Relaxed structures: WSe2 on Mo0.25W0.75S2

In the stack, the two sheets are strained by up to about 3% to share a cell.

The stack (Mo7S56Se50W46), relaxed in r2SCAN+rVV10:
159
Lattice="16.6604 0 0 8.3302 14.4283 0 0 0 23.9614" pbc="T T F"
S 3.57 0.687 6.993
S 11.901 0.686 6.991
S 8.923 1.717 6.991
S 17.256 1.718 6.99
S 5.951 2.747 6.991
S 14.28 2.748 6.993
S 2.974 3.778 6.991
S 11.306 3.78 6.991
S 8.33 4.809 6.991
S 16.661 4.808 6.99
S 5.355 5.842 6.991
S 13.683 5.84 6.991
S 10.712 6.869 6.991
S 19.041 6.871 6.993
S 7.733 7.901 6.991
S 16.066 7.903 6.991
S 13.09 8.931 6.993
S 21.421 8.93 6.991
S 10.115 9.964 6.991
S 18.443 9.962 6.991
S 7.14 10.993 6.993
S 15.472 10.991 6.99
S 12.493 12.023 6.99
S 20.826 12.025 6.99
S 9.521 13.053 6.991
S 17.85 13.054 6.993
S 14.876 14.086 6.991
S 23.204 14.085 6.991
Mo 0 -0.001 8.56
W 8.327 0.004 8.562
W 5.361 1.031 8.563
W 13.683 1.026 8.561
W 2.377 2.065 8.562
Mo 10.71 2.061 8.562
W 7.732 3.085 8.561
W 16.072 3.093 8.561
Mo 4.76 4.123 8.562
W 13.086 4.128 8.562
W 18.444 5.147 8.562
W 10.121 5.153 8.561
W 7.136 6.189 8.56
Mo 15.47 6.183 8.562
W 4.17 7.216 8.562
W 12.494 7.208 8.562
Mo 9.521 8.245 8.561
W 17.846 8.248 8.562
W 6.543 9.27 8.562
W 14.88 9.277 8.561
W 11.896 10.311 8.562
Mo 20.231 10.306 8.562
W 8.93 11.337 8.562
W 17.254 11.331 8.561
Mo 14.28 12.368 8.561
W 22.606 12.371 8.562
W 11.303 13.392 8.562
W 19.642 13.399 8.562
S 3.57 0.685 10.133
S 11.901 0.688 10.135
S 8.922 1.716 10.135
S 17.257 1.717 10.128
S 5.948 2.749 10.134
S 14.283 2.75 10.129
S 2.974 3.778 10.135
S 11.305 3.778 10.134
S 8.328 4.808 10.125
S 16.664 4.808 10.134
S 5.355 5.845 10.131
S 13.684 5.84 10.136
S 10.712 6.867 10.133
S 19.04 6.87 10.133
S 7.738 7.902 10.13
S 16.063 7.903 10.131
S 13.088 8.934 10.131
S 21.422 8.93 10.135
S 10.116 9.964 10.136
S 18.442 9.958 10.13
S 7.14 10.993 10.133
S 15.473 10.993 10.127
S 12.494 12.024 10.134
S 20.825 12.025 10.135
S 9.518 13.051 10.132
S 17.853 13.053 10.13
S 14.879 14.087 10.134
S 23.202 14.087 10.129
Se 3.643 2.095 13.634
Se 6.975 2.092 13.635
Se 10.308 2.094 13.634
Se 13.636 2.092 13.637
Se 16.968 2.096 13.64
Se 5.308 4.976 13.637
Se 8.642 4.981 13.641
Se 11.973 4.981 13.634
Se 15.302 4.98 13.634
Se 18.635 4.98 13.633
Se 6.97 7.865 13.638
Se 10.305 7.867 13.636
Se 13.639 7.862 13.635
Se 16.974 7.865 13.637
Se 20.303 7.865 13.634
Se 11.972 10.749 13.634
Se 15.303 10.749 13.641
Se 8.64 10.751 13.634
Se 18.638 10.754 13.638
Se 21.968 10.75 13.633
Se 10.309 13.638 13.636
Se 13.636 13.636 13.634
Se 16.967 13.638 13.636
Se 20.302 13.635 13.634
Se 23.636 13.634 13.639
W 0.311 0.17 15.295
W 3.642 0.171 15.294
W 6.974 0.17 15.294
W 10.306 0.17 15.293
W 13.638 0.169 15.294
W 1.976 3.056 15.294
W 5.308 3.055 15.294
W 8.641 3.055 15.294
W 11.972 3.056 15.294
W 15.303 3.056 15.294
W 3.642 5.941 15.293
W 6.974 5.941 15.295
W 10.307 5.942 15.295
W 13.638 5.941 15.294
W 16.97 5.941 15.293
W 5.307 8.827 15.294
W 8.64 8.828 15.294
W 11.972 8.827 15.294
W 15.305 8.826 15.295
W 18.637 8.827 15.294
W 6.974 11.712 15.294
W 10.306 11.713 15.293
W 13.637 11.713 15.294
W 16.97 11.713 15.294
W 20.303 11.713 15.294
Se 3.642 2.094 16.952
Se 6.975 2.094 16.952
Se 10.307 2.094 16.952
Se 13.639 2.094 16.952
Se 16.971 2.094 16.952
Se 5.309 4.98 16.952
Se 8.64 4.98 16.952
Se 11.972 4.98 16.952
Se 15.305 4.979 16.952
Se 18.637 4.98 16.952
Se 6.975 7.865 16.952
Se 10.307 7.865 16.952
Se 13.639 7.865 16.952
Se 16.971 7.865 16.952
Se 20.303 7.865 16.952
Se 8.641 10.751 16.952
Se 11.973 10.751 16.952
Se 15.305 10.751 16.952
Se 18.637 10.751 16.952
Se 21.969 10.751 16.952
Se 10.306 13.637 16.952
Se 13.639 13.636 16.952
Se 16.971 13.636 16.952
Se 20.303 13.637 16.952
Se 23.635 13.637 16.952
